Relaxed surfaces of Gd2Al3Si4 (Cmce)

Miller indices refer to the conventional cell with roughly a = 5.8 Å, b = 14.7 Å, c = 7.7 Å. A slab's termination, or an adsorbate's site, needn't be the most stable one. Unless it was free, the lattice is the bulk crystal's, which may come from another functional.

A (101) slab (24 Al, 16 Gd and 32 Si atoms, net moment 111.4 μB), relaxed in RPBE:
72
Lattice="9.7747 0 0 0 14.8287 0 0 0 23.2154" pbc="T T F"
Si 9.189 0.631 7.769
Si 4.302 14.197 7.769
Gd 6.205 1.715 7.97
Al 4.248 4.154 8.014
Si 1.604 4.616 7.97
Si 6.491 10.213 7.97
Al 9.135 10.675 8.014
Gd 1.317 13.113 7.97
Si 4.315 6.619 8.115
Si 9.203 8.209 8.115
Al 9.231 3.163 8.177
Al 1.855 7.43 8.169
Al 6.742 7.399 8.169
Al 4.343 11.665 8.177
Si 7.041 4.56 8.253
Si 2.153 10.269 8.253
Gd 2.307 1.694 8.6
Gd 7.195 13.135 8.6
Gd 9.252 5.828 9.994
Gd 4.365 9.001 9.994
Al 9.551 0.034 10.282
Si 4.581 2.734 10.251
Si 9.468 12.095 10.251
Al 4.664 14.795 10.282
Al 2.476 4.234 10.418
Al 7.364 10.594 10.418
Al 7.432 3.205 10.456
Al 2.545 11.623 10.456
Si 7.112 0.716 10.608
Si 2.452 6.743 10.606
Si 7.339 8.085 10.606
Si 2.225 14.113 10.608
Si 0.315 2.73 10.682
Si 5.202 12.098 10.682
Gd 5.423 5.652 10.819
Gd 0.536 9.177 10.819
Gd 2.574 1.763 12.397
Gd 7.461 13.066 12.397
Si 7.683 4.684 12.533
Si 2.795 10.145 12.533
Si 5.545 0.671 12.61
Si 0.885 6.699 12.607
Si 5.772 8.13 12.607
Si 0.658 14.158 12.61
Al 5.521 3.18 12.798
Al 0.565 4.209 12.759
Al 5.452 10.62 12.759
Al 0.634 11.649 12.798
Al 3.333 7.448 12.934
Al 8.221 7.381 12.934
Si 3.416 4.68 12.964
Si 8.303 10.148 12.964
Gd 8.52 1.586 13.222
Gd 3.632 13.242 13.222
Gd 5.69 5.72 14.616
Gd 0.803 9.108 14.616
Al 1.255 0.016 15.046
Si 0.957 2.855 14.963
Al 8.541 4.251 15.039
Al 3.654 10.578 15.039
Si 5.844 11.974 14.963
Al 6.143 14.813 15.046
Si 3.682 0.795 15.1
Si 8.569 14.034 15.1
Si 6.393 2.799 15.246
Al 3.749 3.261 15.201
Gd 1.792 5.699 15.246
Gd 6.68 9.13 15.246
Al 8.636 11.568 15.201
Si 1.506 12.03 15.246
Si 8.583 6.783 15.446
Si 3.695 8.046 15.446

A (101) slab with H added as an adsorbate (24 Al, 16 Gd, 1 H and 32 Si atoms, net moment 111.4 μB), relaxed in RPBE with the first 36 atoms held:
73
Lattice="9.7747 0 0 0 14.8287 0 0 0 23.2154" pbc="T T F"
Si 9.189 0.631 6.519
Si 4.302 14.197 6.519
Gd 6.205 1.715 6.72
Si 1.604 4.616 6.72
Si 6.491 10.213 6.72
Gd 1.317 13.113 6.72
Al 4.248 4.154 6.764
Al 9.135 10.675 6.764
Al 9.231 3.163 6.927
Si 4.315 6.619 6.865
Al 1.855 7.43 6.919
Al 6.742 7.399 6.919
Si 9.203 8.209 6.865
Al 4.343 11.665 6.927
Si 7.041 4.56 7.003
Si 2.153 10.269 7.003
Gd 2.307 1.694 7.35
Gd 7.195 13.135 7.35
Gd 9.252 5.828 8.744
Gd 4.365 9.001 8.744
Al 9.551 0.034 9.032
Si 4.581 2.734 9.001
Si 9.468 12.095 9.001
Al 4.664 14.795 9.032
Al 7.432 3.205 9.206
Al 2.476 4.234 9.168
Al 7.364 10.594 9.168
Al 2.545 11.623 9.206
Si 7.112 0.716 9.358
Si 0.315 2.73 9.432
Si 2.452 6.743 9.356
Si 7.339 8.085 9.356
Si 5.202 12.098 9.432
Si 2.225 14.113 9.358
Gd 5.423 5.652 9.569
Gd 0.536 9.177 9.569
Gd 7.458 13.075 11.15
Gd 2.566 1.761 11.154
Si 7.679 4.691 11.277
Si 2.805 10.117 11.287
Si 5.546 0.674 11.361
Si 0.891 6.704 11.361
Si 5.781 8.131 11.356
Si 0.643 14.142 11.372
Al 0.559 4.213 11.509
Al 5.446 10.621 11.499
Al 0.652 11.627 11.524
Al 5.524 3.181 11.55
Si 3.42 4.681 11.719
Al 3.343 7.435 11.683
Al 8.224 7.374 11.686
Si 8.308 10.155 11.681
Gd 8.508 1.59 11.98
Gd 3.622 13.241 11.971
Gd 5.699 5.727 13.367
Gd 0.77 9.111 13.397
Si 0.95 2.858 13.716
Si 5.852 11.987 13.701
Al 1.242 0.019 13.81
Al 8.538 4.252 13.789
Al 3.649 10.587 13.776
Al 6.114 14.808 13.805
Si 3.667 0.797 13.856
Al 8.636 11.638 13.857
Si 6.392 2.8 13.999
Al 3.753 3.264 13.954
Gd 1.792 5.699 13.999
Gd 6.71 9.16 14.018
Si 1.536 12.083 13.974
Si 8.536 14.081 13.954
Si 8.579 6.782 14.199
Si 3.702 8.059 14.191
H 8.648 10.196 14.834

A (101) slab with H added as an adsorbate (24 Al, 16 Gd, 1 H and 32 Si atoms, net moment 111.5 μB), relaxed in RPBE with the first 36 atoms held:
73
Lattice="9.7747 0 0 0 14.8287 0 0 0 23.2154" pbc="T T F"
Si 9.189 0.631 6.519
Si 4.302 14.197 6.519
Gd 6.205 1.715 6.72
Si 1.604 4.616 6.72
Si 6.491 10.213 6.72
Gd 1.317 13.113 6.72
Al 4.248 4.154 6.764
Al 9.135 10.675 6.764
Al 9.231 3.163 6.927
Si 4.315 6.619 6.865
Al 1.855 7.43 6.919
Al 6.742 7.399 6.919
Si 9.203 8.209 6.865
Al 4.343 11.665 6.927
Si 7.041 4.56 7.003
Si 2.153 10.269 7.003
Gd 2.307 1.694 7.35
Gd 7.195 13.135 7.35
Gd 9.252 5.828 8.744
Gd 4.365 9.001 8.744
Al 9.551 0.034 9.032
Si 4.581 2.734 9.001
Si 9.468 12.095 9.001
Al 4.664 14.795 9.032
Al 7.432 3.205 9.206
Al 2.476 4.234 9.168
Al 7.364 10.594 9.168
Al 2.545 11.623 9.206
Si 7.112 0.716 9.358
Si 0.315 2.73 9.432
Si 2.452 6.743 9.356
Si 7.339 8.085 9.356
Si 5.202 12.098 9.432
Si 2.225 14.113 9.358
Gd 5.423 5.652 9.569
Gd 0.536 9.177 9.569
Gd 2.582 1.768 11.135
Gd 7.46 13.059 11.15
Si 7.685 4.693 11.279
Si 2.768 10.178 11.304
Si 5.536 0.659 11.373
Si 0.887 6.695 11.357
Si 5.773 8.131 11.36
Si 0.653 14.156 11.358
Al 0.564 4.205 11.506
Al 5.441 10.626 11.515
Al 0.626 11.67 11.543
Al 5.529 3.173 11.559
Si 3.423 4.679 11.717
Al 3.336 7.444 11.692
Al 8.222 7.378 11.68
Si 8.318 10.147 11.712
Gd 8.504 1.597 11.953
Gd 3.584 13.237 12.014
Gd 5.698 5.714 13.367
Gd 0.806 9.088 13.369
Al 1.253 0.116 13.743
Si 0.961 2.854 13.717
Si 5.853 11.971 13.724
Si 3.714 0.801 13.836
Al 8.54 4.245 13.789
Al 3.658 10.565 13.816
Si 8.611 14.028 13.828
Al 6.174 14.798 13.808
Al 8.647 11.557 13.922
Si 6.404 2.787 14.009
Al 3.764 3.265 13.963
Gd 1.797 5.685 13.999
Gd 6.681 9.132 13.999
Si 8.597 6.782 14.191
Si 3.704 8.03 14.2
Si 1.571 12.039 14.22
H 1.522 12.325 15.713
